Relaxed crystal structures

PdHf18Sn5O48 (C2), relaxed in r2SCAN:
{"group": "C2", "cell": {"a": 14.36, "b": 11.43, "c": 11.461, "beta": 112.1}, "sites": [["Pd", "2a", 0, 0.0092, 0], ["Sn", "2a", 0, 0.4989, 0], ["Sn", "4c", 0.3333, 0.0002, 0.3338], ["Sn", "4c", 0.3325, 0.5007, 0.3341], ["Hf", "4c", 0.2507, 0.4265, 0], ["Hf", "4c", 0.5821, 0.4286, 0.3288], ["Hf", "4c", 0.9172, 0.4255, 0.667], ["Hf", "2b", 0, 0.2465, 0.5], ["Hf", "2b", 0, 0.7507, 0.5], ["Hf", "4c", 0.1682, 0.2476, 0.1671], ["Hf", "4c", 0.165, 0.7494, 0.1636], ["Hf", "4c", 0.916, 0.1745, 0.1654], ["Hf", "4c", 0.2518, 0.1775, 0.5017], ["Hf", "4c", 0.5825, 0.1756, 0.8327], ["O", "4c", 0.1484, 0.2819, 0.9832], ["O", "4c", 0.4808, 0.2835, 0.3155], ["O", "4c", 0.8146, 0.2817, 0.6497], ["O", "4c", 0.1494, 0.7812, 0.9815], ["O", "4c", 0.4814, 0.7807, 0.3157], ["O", "4c", 0.8166, 0.7835, 0.6525], ["O", "4c", 0.0591, 0.891, 0.1419], ["O", "4c", 0.3946, 0.8878, 0.48], ["O", "4c", 0.7278, 0.8884, 0.8135], ["O", "4c", 0.0606, 0.3861, 0.1463], ["O", "4c", 0.3941, 0.3896, 0.4816], ["O", "4c", 0.7282, 0.3881, 0.8126], ["O", "4c", 0.0473, 0.1343, 0.1332], ["O", "4c", 0.3804, 0.1387, 0.4672], ["O", "4c", 0.7131, 0.1368, 0.8015], ["O", "4c", 0.0466, 0.637, 0.1339], ["O", "4c", 0.3784, 0.6389, 0.4664], ["O", "4c", 0.7144, 0.6373, 0.8031], ["O", "4c", 0.1267, 0.0294, 0.9654], ["O", "4c", 0.4624, 0.0311, 0.3004], ["O", "4c", 0.7955, 0.0328, 0.633], ["O", "4c", 0.1289, 0.5307, 0.9668], ["O", "4c", 0.4617, 0.5328, 0.3014], ["O", "4c", 0.7969, 0.532, 0.6337]]}

Hf18Sn5SbO48 (P2), relaxed in r2SCAN:
{"group": "P2", "cell": {"a": 14.357, "b": 11.469, "c": 11.512, "beta": 111.94}, "sites": [["Sb", "1a", 0, -0.0066, 0], ["Sb", "1c", 0.5, 0.5034, 0], ["Sn", "1a", 0, 0.5004, 0], ["Sn", "1c", 0.5, 0.0004, 0], ["Sn", "2e", 0.3334, 0.0007, 0.3349], ["Sn", "2e", 0.3339, 0.5001, 0.3336], ["Sn", "2e", 0.8337, -0.0001, 0.3322], ["Sn", "2e", 0.8338, 0.4997, 0.3317], ["Hf", "2e", 0.2484, 0.4257, 0.0003], ["Hf", "2e", 0.5832, 0.4248, 0.3341], ["Hf", "2e", 0.9168, 0.4264, 0.6658], ["Hf", "2e", 0.7495, 0.9258, -0.0027], ["Hf", "2e", 0.0853, 0.9258, 0.3405], ["Hf", "2e", 0.4164, 0.9265, 0.6673], ["Hf", "1b", 0, 0.2474, 0.5], ["Hf", "1b", 0, 0.7434, 0.5], ["Hf", "1d", 0.5, 0.2471, 0.5], ["Hf", "1d", 0.5, 0.7488, 0.5], ["Hf", "2e", 0.1663, 0.2487, 0.1676], ["Hf", "2e", 0.1671, 0.7483, 0.1727], ["Hf", "2e", 0.6672, 0.2467, 0.1651], ["Hf", "2e", 0.6683, 0.749, 0.1661], ["Hf", "2e", 0.9167, 0.1767, 0.1659], ["Hf", "2e", 0.2496, 0.1767, 0.5011], ["Hf", "2e", 0.5843, 0.1751, 0.8332], ["Hf", "2e", 0.4166, 0.6768, 0.1686], ["Hf", "2e", 0.748, 0.6734, 0.4967], ["Hf", "2e", 0.0819, 0.6795, 0.8344], ["O", "2e", 0.1475, 0.2854, 0.9833], ["O", "2e", 0.4812, 0.2816, 0.316], ["O", "2e", 0.8135, 0.2828, 0.6483], ["O", "2e", 0.146, 0.7845, 0.9862], ["O", "2e", 0.4813, 0.7815, 0.3161], ["O", "2e", 0.8087, 0.7806, 0.6412], ["O", "2e", 0.6488, 0.281, 0.9823], ["O", "2e", 0.9809, 0.284, 0.3176], ["O", "2e", 0.3171, 0.2817, 0.6527], ["O", "2e", 0.6474, 0.7798, 0.982], ["O", "2e", 0.9818, 0.7803, 0.3189], ["O", "2e", 0.3169, 0.7802, 0.6522], ["O", "2e", 0.0656, 0.8783, 0.1648], ["O", "2e", 0.3956, 0.8892, 0.4815], ["O", "2e", 0.7271, 0.8883, 0.8111], ["O", "2e", 0.0624, 0.3906, 0.1479], ["O", "2e", 0.3955, 0.3892, 0.4811], ["O", "2e", 0.7268, 0.3891, 0.8129], ["O", "2e", 0.5608, 0.8876, 0.146], ["O", "2e", 0.8935, 0.8848, 0.475], ["O", "2e", 0.2287, 0.8882, 0.8152], ["O", "2e", 0.5581, 0.3928, 0.14], ["O", "2e", 0.8933, 0.3877, 0.4787], ["O", "2e", 0.2294, 0.3895, 0.8152], ["O", "2e", 0.0468, 0.1431, 0.1388], ["O", "2e", 0.38, 0.1384, 0.4684], ["O", "2e", 0.713, 0.1383, 0.7984], ["O", "2e", 0.0472, 0.6365, 0.1343], ["O", "2e", 0.3816, 0.6366, 0.4682], ["O", "2e", 0.7117, 0.6365, 0.801], ["O", "2e", 0.5463, 0.1386, 0.1337], ["O", "2e", 0.8806, 0.1359, 0.4692], ["O", "2e", 0.2131, 0.1411, 0.7943], ["O", "2e", 0.5457, 0.6349, 0.1289], ["O", "2e", 0.8789, 0.6349, 0.4665], ["O", "2e", 0.2125, 0.6387, 0.8019], ["O", "2e", 0.1392, 0.0405, 0.9641], ["O", "2e", 0.4623, 0.031, 0.3], ["O", "2e", 0.7947, 0.0321, 0.6305], ["O", "2e", 0.1293, 0.5328, 0.9661], ["O", "2e", 0.4627, 0.5307, 0.2982], ["O", "2e", 0.7945, 0.5309, 0.6319], ["O", "2e", 0.6285, 0.0311, 0.9662], ["O", "2e", 0.9627, 0.0315, 0.3], ["O", "2e", 0.2956, 0.0305, 0.6336], ["O", "2e", 0.6253, 0.5287, 0.9681], ["O", "2e", 0.9628, 0.5328, 0.2993], ["O", "2e", 0.2972, 0.5296, 0.6374]]}

Hf18Sn5OsO48 (C2), relaxed in r2SCAN:
{"group": "C2", "cell": {"a": 14.348, "b": 11.452, "c": 11.462, "beta": 112.03}, "sites": [["Os", "2a", 0, 0.0073, 0], ["Sn", "2a", 0, 0.4996, 0], ["Sn", "4c", 0.3332, 0.0005, 0.3336], ["Sn", "4c", 0.3331, 0.5008, 0.3338], ["Hf", "4c", 0.2503, 0.4258, 0], ["Hf", "4c", 0.5827, 0.4275, 0.3293], ["Hf", "4c", 0.9168, 0.4265, 0.6668], ["Hf", "2b", 0, 0.2477, 0.5], ["Hf", "2b", 0, 0.7505, 0.5], ["Hf", "4c", 0.1675, 0.2481, 0.1675], ["Hf", "4c", 0.1656, 0.7486, 0.1648], ["Hf", "4c", 0.9172, 0.1754, 0.1665], ["Hf", "4c", 0.2511, 0.1772, 0.5011], ["Hf", "4c", 0.5831, 0.1756, 0.833], ["O", "4c", 0.1484, 0.2814, 0.9832], ["O", "4c", 0.4811, 0.2831, 0.3154], ["O", "4c", 0.8145, 0.2826, 0.6491], ["O", "4c", 0.1493, 0.7809, 0.982], ["O", "4c", 0.4812, 0.7816, 0.3157], ["O", "4c", 0.8156, 0.783, 0.6513], ["O", "4c", 0.0612, 0.8905, 0.1426], ["O", "4c", 0.3947, 0.8885, 0.4801], ["O", "4c", 0.7277, 0.8884, 0.8134], ["O", "4c", 0.0609, 0.3875, 0.1466], ["O", "4c", 0.3944, 0.3896, 0.4813], ["O", "4c", 0.728, 0.3884, 0.8128], ["O", "4c", 0.0478, 0.1362, 0.1348], ["O", "4c", 0.3802, 0.1388, 0.4671], ["O", "4c", 0.7136, 0.137, 0.8014], ["O", "4c", 0.0465, 0.6373, 0.1339], ["O", "4c", 0.3793, 0.6388, 0.4666], ["O", "4c", 0.7135, 0.6373, 0.8025], ["O", "4c", 0.1259, 0.0285, 0.9681], ["O", "4c", 0.4624, 0.0314, 0.3003], ["O", "4c", 0.7956, 0.0325, 0.6329], ["O", "4c", 0.1292, 0.5306, 0.9667], ["O", "4c", 0.4618, 0.5318, 0.2993], ["O", "4c", 0.7964, 0.5324, 0.6338]]}

AuHf18Sn5O48 (P2), relaxed in r2SCAN:
{"group": "P2", "cell": {"a": 14.377, "b": 11.453, "c": 11.49, "beta": 112.13}, "sites": [["Au", "1a", 0, 0.0048, 0], ["Au", "1c", 0.5, 0.5076, 0], ["Sn", "1a", 0, 0.4989, 0], ["Sn", "1c", 0.5, -0.0005, 0], ["Sn", "2e", 0.3334, 0.0001, 0.3331], ["Sn", "2e", 0.3326, 0.4999, 0.3329], ["Sn", "2e", 0.833, 0.0011, 0.3349], ["Sn", "2e", 0.8335, 0.5008, 0.3343], ["Hf", "2e", 0.2497, 0.4251, -0.0012], ["Hf", "2e", 0.5833, 0.428, 0.3339], ["Hf", "2e", 0.9174, 0.425, 0.6675], ["Hf", "2e", 0.748, 0.9247, -0.0007], ["Hf", "2e", 0.0821, 0.9276, 0.3309], ["Hf", "2e", 0.4167, 0.9268, 0.6659], ["Hf", "1b", 0, 0.2474, 0.5], ["Hf", "1b", 0, 0.7495, 0.5], ["Hf", "1d", 0.5, 0.2479, 0.5], ["Hf", "1d", 0.5, 0.747, 0.5], ["Hf", "2e", 0.1679, 0.2471, 0.1659], ["Hf", "2e", 0.166, 0.7474, 0.1638], ["Hf", "2e", 0.6649, 0.2499, 0.1671], ["Hf", "2e", 0.6689, 0.7495, 0.1697], ["Hf", "2e", 0.9133, 0.1751, 0.1662], ["Hf", "2e", 0.2503, 0.1763, 0.4995], ["Hf", "2e", 0.5825, 0.1768, 0.8332], ["Hf", "2e", 0.4175, 0.6761, 0.1678], ["Hf", "2e", 0.7515, 0.6767, 0.5024], ["Hf", "2e", 0.0826, 0.6756, 0.8329], ["O", "2e", 0.1476, 0.2841, 0.9822], ["O", "2e", 0.4813, 0.2826, 0.3168], ["O", "2e", 0.8155, 0.2808, 0.6517], ["O", "2e", 0.1491, 0.7817, 0.9817], ["O", "2e", 0.481, 0.7824, 0.3165], ["O", "2e", 0.8171, 0.7824, 0.6534], ["O", "2e", 0.6495, 0.2805, 0.9839], ["O", "2e", 0.9814, 0.2815, 0.3164], ["O", "2e", 0.3146, 0.2829, 0.6479], ["O", "2e", 0.6464, 0.7793, 0.9841], ["O", "2e", 0.9808, 0.7827, 0.3159], ["O", "2e", 0.3139, 0.7827, 0.6471], ["O", "2e", 0.0576, 0.8877, 0.1424], ["O", "2e", 0.3947, 0.888, 0.4794], ["O", "2e", 0.7279, 0.8876, 0.8133], ["O", "2e", 0.0606, 0.386, 0.1458], ["O", "2e", 0.394, 0.3881, 0.479], ["O", "2e", 0.7284, 0.3874, 0.8138], ["O", "2e", 0.5616, 0.8886, 0.1479], ["O", "2e", 0.8947, 0.8894, 0.4818], ["O", "2e", 0.2287, 0.8895, 0.812], ["O", "2e", 0.5615, 0.3868, 0.1508], ["O", "2e", 0.8947, 0.3885, 0.4805], ["O", "2e", 0.2281, 0.3897, 0.813], ["O", "2e", 0.046, 0.133, 0.1332], ["O", "2e", 0.3799, 0.1373, 0.4673], ["O", "2e", 0.7122, 0.1383, 0.7998], ["O", "2e", 0.0466, 0.6366, 0.1336], ["O", "2e", 0.3787, 0.6383, 0.466], ["O", "2e", 0.7141, 0.6364, 0.8036], ["O", "2e", 0.5468, 0.1372, 0.1344], ["O", "2e", 0.8801, 0.1377, 0.4695], ["O", "2e", 0.2132, 0.1412, 0.7951], ["O", "2e", 0.5494, 0.6399, 0.142], ["O", "2e", 0.8803, 0.6388, 0.4676], ["O", "2e", 0.2129, 0.6376, 0.8008], ["O", "2e", 0.1403, 0.0384, 0.964], ["O", "2e", 0.4625, 0.0318, 0.3002], ["O", "2e", 0.7961, 0.0313, 0.635], ["O", "2e", 0.1293, 0.5312, 0.9669], ["O", "2e", 0.462, 0.5325, 0.3016], ["O", "2e", 0.7968, 0.5311, 0.6348], ["O", "2e", 0.6279, 0.0306, 0.9658], ["O", "2e", 0.9616, 0.0319, 0.3005], ["O", "2e", 0.2958, 0.0316, 0.6315], ["O", "2e", 0.6251, 0.5275, 0.964], ["O", "2e", 0.9624, 0.5311, 0.3001], ["O", "2e", 0.2947, 0.5324, 0.631]]}

BiHf17Sn6O48 (P2), relaxed in r2SCAN:
{"group": "P2", "cell": {"a": 14.42, "b": 11.478, "c": 11.505, "beta": 112.1}, "sites": [["Bi", "1b", 0, 0.24, 0.5], ["Bi", "1d", 0.5, 0.7493, 0.5], ["Sn", "1a", 0, -0.0007, 0], ["Sn", "1c", 0.5, 0.4981, 0], ["Sn", "1a", 0, 0.5025, 0], ["Sn", "1c", 0.5, 0.0015, 0], ["Sn", "2e", 0.3341, 0.0006, 0.3301], ["Sn", "2e", 0.3327, 0.498, 0.331], ["Sn", "2e", 0.8302, 0.999, 0.3334], ["Sn", "2e", 0.8331, 0.5014, 0.3332], ["Hf", "2e", 0.2479, 0.4247, -0.0025], ["Hf", "2e", 0.584, 0.4269, 0.3338], ["Hf", "2e", 0.9169, 0.428, 0.6681], ["Hf", "2e", 0.7497, 0.9252, 0.0007], ["Hf", "2e", 0.0845, 0.9305, 0.3369], ["Hf", "2e", 0.4176, 0.9275, 0.6721], ["Hf", "1b", 0, 0.7488, 0.5], ["Hf", "1d", 0.5, 0.2487, 0.5], ["Hf", "2e", 0.1658, 0.2481, 0.1663], ["Hf", "2e", 0.1665, 0.7495, 0.1678], ["Hf", "2e", 0.6667, 0.2474, 0.1684], ["Hf", "2e", 0.6661, 0.7453, 0.1673], ["Hf", "2e", 0.916, 0.1741, 0.1657], ["Hf", "2e", 0.2541, 0.1764, 0.4981], ["Hf", "2e", 0.5842, 0.1779, 0.8347], ["Hf", "2e", 0.4139, 0.6715, 0.1624], ["Hf", "2e", 0.7525, 0.6772, 0.4997], ["Hf", "2e", 0.0825, 0.6776, 0.8321], ["O", "2e", 0.1496, 0.2806, 0.9832], ["O", "2e", 0.4815, 0.2817, 0.3163], ["O", "2e", 0.8125, 0.283, 0.65], ["O", "2e", 0.1482, 0.7816, 0.9834], ["O", "2e", 0.4794, 0.78, 0.3133], ["O", "2e", 0.8142, 0.7838, 0.6487], ["O", "2e", 0.6479, 0.2818, 0.985], ["O", "2e", 0.9817, 0.2901, 0.2987], ["O", "2e", 0.316, 0.2824, 0.6491], ["O", "2e", 0.6484, 0.7803, 0.9843], ["O", "2e", 0.9822, 0.7846, 0.3166], ["O", "2e", 0.3168, 0.7821, 0.6501], ["O", "2e", 0.0621, 0.8899, 0.149], ["O", "2e", 0.3949, 0.8881, 0.481], ["O", "2e", 0.7268, 0.8873, 0.8142], ["O", "2e", 0.0669, 0.3927, 0.1449], ["O", "2e", 0.3942, 0.3882, 0.4797], ["O", "2e", 0.7262, 0.387, 0.8149], ["O", "2e", 0.5594, 0.8866, 0.1449], ["O", "2e", 0.8926, 0.8849, 0.4785], ["O", "2e", 0.2298, 0.8879, 0.8131], ["O", "2e", 0.5606, 0.3879, 0.1472], ["O", "2e", 0.8879, 0.3951, 0.482], ["O", "2e", 0.2294, 0.3893, 0.8124], ["O", "2e", 0.0464, 0.1373, 0.1332], ["O", "2e", 0.383, 0.1352, 0.4662], ["O", "2e", 0.7129, 0.1387, 0.8022], ["O", "2e", 0.0464, 0.6398, 0.134], ["O", "2e", 0.3808, 0.6356, 0.4691], ["O", "2e", 0.7137, 0.6377, 0.8007], ["O", "2e", 0.5459, 0.1379, 0.1338], ["O", "2e", 0.8681, 0.1212, 0.4745], ["O", "2e", 0.2129, 0.1388, 0.7975], ["O", "2e", 0.5456, 0.6364, 0.1329], ["O", "2e", 0.879, 0.6401, 0.4663], ["O", "2e", 0.2129, 0.6389, 0.8002], ["O", "2e", 0.1293, 0.0287, 0.9668], ["O", "2e", 0.4617, 0.0303, 0.2968], ["O", "2e", 0.792, 0.0298, 0.6353], ["O", "2e", 0.1283, 0.5313, 0.9637], ["O", "2e", 0.4617, 0.5305, 0.2995], ["O", "2e", 0.7929, 0.5344, 0.6326], ["O", "2e", 0.6294, 0.0311, 0.9677], ["O", "2e", 0.9616, 0.0332, 0.3035], ["O", "2e", 0.3019, 0.032, 0.6382], ["O", "2e", 0.6298, 0.5298, 0.9678], ["O", "2e", 0.9632, 0.535, 0.3022], ["O", "2e", 0.2973, 0.5342, 0.6355]]}

Bi2Hf35Sn11O96 (P2), relaxed in r2SCAN:
{"group": "P2", "cell": {"a": 14.688, "b": 11.479, "c": 10.468, "beta": 90.74}, "sites": [["Bi", "1d", 0.5, 0.2386, 0.5], ["Bi", "1a", 0, -0.0002, 0], ["Sn", "1a", 0, 0.5001, 0], ["Sn", "1b", 0, -0.0012, 0.5], ["Sn", "1b", 0, 0.4988, 0.5], ["Sn", "2e", 0.3325, -0.0017, 0.0046], ["Sn", "2e", 0.3348, 0.5012, -0.0003], ["Sn", "2e", 0.3311, 0.9994, 0.5049], ["Sn", "2e", 0.3336, 0.5019, 0.5001], ["Hf", "1c", 0.5, 0.2475, 0], ["Hf", "1c", 0.5, 0.7519, 0], ["Hf", "1d", 0.5, 0.7482, 0.5], ["Hf", "2e", 0.1669, 0.2513, 0.0002], ["Hf", "2e", 0.1686, 0.7437, 0.0004], ["Hf", "2e", 0.1681, 0.2487, 0.5018], ["Hf", "2e", 0.1662, 0.7444, 0.5012], ["Hf", "2e", 0.1682, 0.4277, 0.2506], ["Hf", "2e", 0.4994, 0.4267, 0.2496], ["Hf", "2e", 0.8326, 0.4277, 0.2504], ["Hf", "2e", 0.1678, 0.9247, 0.2556], ["Hf", "2e", 0.5026, 0.9319, 0.2533], ["Hf", "2e", 0.8331, 0.9211, 0.2495], ["Hf", "2e", -0.0001, 0.18, 0.255], ["Hf", "2e", 0.3325, 0.1753, 0.2505], ["Hf", "2e", 0.6695, 0.1749, 0.2423], ["Hf", "2e", 0.0005, 0.6747, 0.2498], ["Hf", "2e", 0.3357, 0.6776, 0.2501], ["Hf", "2e", 0.6645, 0.6761, 0.25], ["O", "2e", 0.2384, 0.2818, 0.1667], ["O", "2e", 0.5743, 0.2816, 0.1643], ["O", "2e", 0.9076, 0.2823, 0.1648], ["O", "2e", 0.2393, 0.7813, 0.1667], ["O", "2e", 0.5744, 0.7849, 0.1649], ["O", "2e", 0.9088, 0.7804, 0.161], ["O", "2e", 0.2393, 0.2819, 0.6676], ["O", "2e", 0.5805, 0.2905, 0.6801], ["O", "2e", 0.9063, 0.2831, 0.6635], ["O", "2e", 0.239, 0.7803, 0.6668], ["O", "2e", 0.5729, 0.7851, 0.6653], ["O", "2e", 0.9068, 0.7805, 0.6639], ["O", "2e", 0.2425, 0.3902, 0.4167], ["O", "2e", 0.5804, 0.3944, 0.4073], ["O", "2e", 0.911, 0.3876, 0.4128], ["O", "2e", 0.2425, 0.8878, 0.4183], ["O", "2e", 0.5789, 0.8847, 0.4142], ["O", "2e", 0.9114, 0.886, 0.4139], ["O", "2e", 0.2435, 0.3887, 0.9151], ["O", "2e", 0.5754, 0.3905, 0.9193], ["O", "2e", 0.9105, 0.3893, 0.9133], ["O", "2e", 0.2418, 0.8871, 0.918], ["O", "2e", 0.5762, 0.8894, 0.9101], ["O", "2e", 0.9104, 0.8858, 0.9113], ["O", "2e", 0.2583, 0.1385, 0.4163], ["O", "2e", 0.5965, 0.1204, 0.3916], ["O", "2e", 0.9251, 0.1384, 0.4138], ["O", "2e", 0.2579, 0.6387, 0.4116], ["O", "2e", 0.5919, 0.6399, 0.4128], ["O", "2e", 0.9249, 0.6362, 0.4117], ["O", "2e", 0.2552, 0.1361, 0.9193], ["O", "2e", 0.5916, 0.1377, 0.9106], ["O", "2e", 0.9249, 0.1397, 0.9103], ["O", "2e", 0.2577, 0.6369, 0.9118], ["O", "2e", 0.5911, 0.6407, 0.9132], ["O", "2e", 0.924, 0.6369, 0.9118], ["O", "2e", 0.2573, 0.0284, 0.1656], ["O", "2e", 0.594, 0.0296, 0.1554], ["O", "2e", 0.9246, 0.0326, 0.1642], ["O", "2e", 0.2593, 0.5319, 0.1618], ["O", "2e", 0.5919, 0.534, 0.162], ["O", "2e", 0.9251, 0.5311, 0.1619], ["O", "2e", 0.2522, 0.03, 0.6658], ["O", "2e", 0.5914, 0.0339, 0.6568], ["O", "2e", 0.9256, 0.031, 0.6627], ["O", "2e", 0.2568, 0.5335, 0.6616], ["O", "2e", 0.5909, 0.5352, 0.6619], ["O", "2e", 0.9248, 0.531, 0.6617]]}

BiHf17Sn6O48 (C2), relaxed in r2SCAN:
{"group": "I2", "cell": {"a": 14.42, "b": 11.478, "c": 23.01, "beta": 112.1}, "sites": [["Bi", "2a", 0, 0.2394, 0], ["Bi", "2b", 0.5, 0.7497, 0], ["Hf", "2a", 0, 0.7482, 0], ["Hf", "2b", 0.5, 0.2493, 0], ["Sn", "4c", 0.0002, 0.9987, 0.7511], ["Sn", "4c", 0.0014, 0.502, 0.7506], ["Sn", "4c", 0.3345, 0.001, 0.9155], ["Sn", "4c", 0.333, 0.4982, 0.9159], ["Sn", "4c", 0.8299, 0.9988, 0.9163], ["Sn", "4c", 0.8328, 0.501, 0.9161], ["Hf", "4c", 0.249, 0.4244, 0.7495], ["Hf", "4c", 0.5837, 0.4264, 0.9162], ["Hf", "4c", 0.9166, 0.4281, 0.0835], ["Hf", "4c", 0.7486, 0.9254, 0.7496], ["Hf", "4c", 0.0849, 0.931, 0.9192], ["Hf", "4c", 0.4179, 0.9272, 0.0866], ["Hf", "4c", 0.1661, 0.2479, 0.8338], ["Hf", "4c", 0.1671, 0.749, 0.835], ["Hf", "4c", 0.6661, 0.2479, 0.8331], ["Hf", "4c", 0.6659, 0.7454, 0.833], ["Hf", "4c", 0.9156, 0.1745, 0.8329], ["Hf", "4c", 0.2546, 0.1764, 0.9997], ["Hf", "4c", 0.5844, 0.1779, 0.1675], ["Hf", "4c", 0.4142, 0.671, 0.8312], ["Hf", "4c", 0.7521, 0.6771, 0.9992], ["Hf", "4c", 0.0823, 0.6776, 0.1659], ["O", "4c", 0.1487, 0.2807, 0.2421], ["O", "4c", 0.4815, 0.2818, 0.9081], ["O", "4c", 0.8124, 0.2829, 0.0746], ["O", "4c", 0.1484, 0.7816, 0.2414], ["O", "4c", 0.4793, 0.7799, 0.9066], ["O", "4c", 0.8139, 0.7841, 0.0735], ["O", "4c", 0.6477, 0.2819, 0.2429], ["O", "4c", 0.9818, 0.2902, 0.8995], ["O", "4c", 0.3162, 0.2821, 0.0754], ["O", "4c", 0.6493, 0.7801, 0.2416], ["O", "4c", 0.9823, 0.7846, 0.9084], ["O", "4c", 0.3169, 0.782, 0.0755], ["O", "4c", 0.0624, 0.8897, 0.8254], ["O", "4c", 0.3951, 0.8884, 0.9908], ["O", "4c", 0.727, 0.8875, 0.1564], ["O", "4c", 0.0674, 0.3924, 0.823], ["O", "4c", 0.3942, 0.3884, 0.9902], ["O", "4c", 0.7259, 0.3866, 0.1571], ["O", "4c", 0.559, 0.8869, 0.822], ["O", "4c", 0.8926, 0.8846, 0.9889], ["O", "4c", 0.2301, 0.8883, 0.1569], ["O", "4c", 0.5603, 0.388, 0.8228], ["O", "4c", 0.8877, 0.3947, 0.9906], ["O", "4c", 0.2292, 0.3891, 0.1569], ["O", "4c", 0.0465, 0.1372, 0.8169], ["O", "4c", 0.3831, 0.1357, 0.9833], ["O", "4c", 0.7129, 0.1389, 0.1509], ["O", "4c", 0.0469, 0.6394, 0.8177], ["O", "4c", 0.381, 0.6358, 0.9847], ["O", "4c", 0.7133, 0.6375, 0.15], ["O", "4c", 0.5454, 0.1382, 0.8162], ["O", "4c", 0.868, 0.1206, 0.9871], ["O", "4c", 0.2133, 0.1389, 0.1491], ["O", "4c", 0.5455, 0.6365, 0.8161], ["O", "4c", 0.879, 0.6395, 0.983], ["O", "4c", 0.2129, 0.6386, 0.1504], ["O", "4c", 0.1296, 0.0292, 0.2335], ["O", "4c", 0.4619, 0.0306, 0.8986], ["O", "4c", 0.7918, 0.0303, 0.0673], ["O", "4c", 0.1278, 0.5309, 0.2326], ["O", "4c", 0.4618, 0.5301, 0.8998], ["O", "4c", 0.7927, 0.5345, 0.0661], ["O", "4c", 0.6299, 0.0316, 0.2331], ["O", "4c", 0.9615, 0.0336, 0.9018], ["O", "4c", 0.3021, 0.0318, 0.0693], ["O", "4c", 0.6295, 0.5293, 0.2339], ["O", "4c", 0.9631, 0.5347, 0.901], ["O", "4c", 0.2975, 0.5337, 0.0681]]}

PdHf18Sn5O48 (C2), relaxed in B3LYP:
{"group": "C2", "cell": {"a": 14.447, "b": 11.574, "c": 11.575, "beta": 112.46}, "sites": [["Pd", "2a", 0, 0.0095, 0], ["Sn", "2a", 0, 0.4992, 0], ["Sn", "4c", 0.3333, 0.0004, 0.3338], ["Sn", "4c", 0.3326, 0.5007, 0.334], ["Hf", "4c", 0.2509, 0.4233, -0.0001], ["Hf", "4c", 0.5821, 0.425, 0.329], ["Hf", "4c", 0.9172, 0.4223, 0.667], ["Hf", "2b", 0, 0.2474, 0.5], ["Hf", "2b", 0, 0.7511, 0.5], ["Hf", "4c", 0.1682, 0.2483, 0.1669], ["Hf", "4c", 0.1649, 0.7501, 0.1638], ["Hf", "4c", 0.9158, 0.1712, 0.1654], ["Hf", "4c", 0.2516, 0.174, 0.5015], ["Hf", "4c", 0.5826, 0.1724, 0.8328], ["O", "4c", 0.1489, 0.2792, 0.9827], ["O", "4c", 0.4814, 0.2803, 0.3153], ["O", "4c", 0.8151, 0.2787, 0.6496], ["O", "4c", 0.1496, 0.7785, 0.9814], ["O", "4c", 0.482, 0.7778, 0.3154], ["O", "4c", 0.8168, 0.7805, 0.6518], ["O", "4c", 0.0598, 0.8919, 0.1422], ["O", "4c", 0.3955, 0.8885, 0.4801], ["O", "4c", 0.7288, 0.8892, 0.8135], ["O", "4c", 0.0616, 0.3871, 0.1463], ["O", "4c", 0.3951, 0.3902, 0.4814], ["O", "4c", 0.729, 0.3888, 0.8129], ["O", "4c", 0.047, 0.135, 0.1312], ["O", "4c", 0.3803, 0.1392, 0.466], ["O", "4c", 0.713, 0.1376, 0.7999], ["O", "4c", 0.0464, 0.6378, 0.1325], ["O", "4c", 0.3786, 0.6393, 0.4652], ["O", "4c", 0.7143, 0.6383, 0.8015], ["O", "4c", 0.1267, 0.0275, 0.9652], ["O", "4c", 0.4623, 0.0283, 0.2993], ["O", "4c", 0.7955, 0.0299, 0.6321], ["O", "4c", 0.1291, 0.528, 0.9658], ["O", "4c", 0.4615, 0.5297, 0.2997], ["O", "4c", 0.7967, 0.529, 0.6326]]}
